Relaxed surfaces of PdZn (P4/mmm)

Miller indices refer to the conventional cell with roughly a = 2.9 Å, c = 3.3 Å. A slab's termination, or an adsorbate's site, needn't be the most stable one. Unless it was free, the lattice is the bulk crystal's, which may come from another functional.

A (101) slab (4 Pd and 4 Zn atoms), relaxed in RPBE:
8
Lattice="2.9392 0 0 0 4.529 0 0 0 20.9885" pbc="T T F"
Zn 1.47 0.642 7.029
Pd 0 2.915 7.279
Pd 0 0.745 9.328
Zn 1.47 3.024 9.448
Zn 1.47 1.026 11.54
Pd 0 3.304 11.661
Pd 0 1.135 13.71
Zn 1.47 3.407 13.959

A (101) slab with H added as an adsorbate (1 H, 8 Pd and 8 Zn atoms), relaxed in RPBE with the first 8 atoms held:
17
Lattice="2.9392 4.529 0 -2.9392 4.529 0 0 0 20.9885" pbc="T T F"
Zn -1.47 5.171 5.779
Zn 1.47 5.171 5.779
Pd 0 2.915 6.029
Pd 0 7.444 6.029
Pd 0 0.745 8.078
Pd 0 5.274 8.078
Zn -1.47 3.024 8.198
Zn 1.47 3.024 8.198
Zn -1.47 5.086 10.314
Zn 1.47 5.075 10.288
Pd -0.003 2.804 10.392
Pd 0.003 7.333 10.392
Pd -0.013 0.368 12.51
Pd 0.013 4.897 12.51
Zn 1.47 2.615 12.672
Zn -1.47 2.687 12.695
H 1.47 5.439 13.47

A (101) slab with H added as an adsorbate (1 H, 8 Pd and 8 Zn atoms), relaxed in RPBE with the first 8 atoms held:
17
Lattice="2.9392 4.529 0 -2.9392 4.529 0 0 0 20.9885" pbc="T T F"
Zn -1.47 5.171 5.779
Zn 1.47 5.171 5.779
Pd 0 2.915 6.029
Pd 0 7.444 6.029
Pd 0 0.745 8.078
Pd 0 5.274 8.078
Zn -1.47 3.024 8.198
Zn 1.47 3.024 8.198
Zn -1.464 5.095 10.281
Zn 1.464 5.095 10.281
Pd 0 2.807 10.382
Pd 0 7.361 10.441
Pd 0 4.899 12.426
Pd 0 0.325 12.499
Zn -1.453 2.614 12.71
Zn 1.453 2.614 12.71
H 0 1.486 13.72

A (101) slab (8 Pd and 8 Zn atoms), relaxed in RPBE with the first 8 atoms held:
16
Lattice="2.9392 4.529 0 -2.9392 4.529 0 0 0 20.9885" pbc="T T F"
Zn -1.47 5.171 5.779
Zn 1.47 5.171 5.779
Pd 0 2.915 6.029
Pd 0 7.444 6.029
Pd 0 0.745 8.078
Pd 0 5.274 8.078
Zn -1.47 3.024 8.198
Zn 1.47 3.024 8.198
Zn -1.47 5.088 10.282
Zn 1.47 5.088 10.282
Pd 0 2.815 10.408
Pd 0 7.344 10.408
Pd -0.001 0.487 12.444
Pd 0.001 5.016 12.444
Zn -1.47 2.746 12.71
Zn 1.47 2.744 12.709
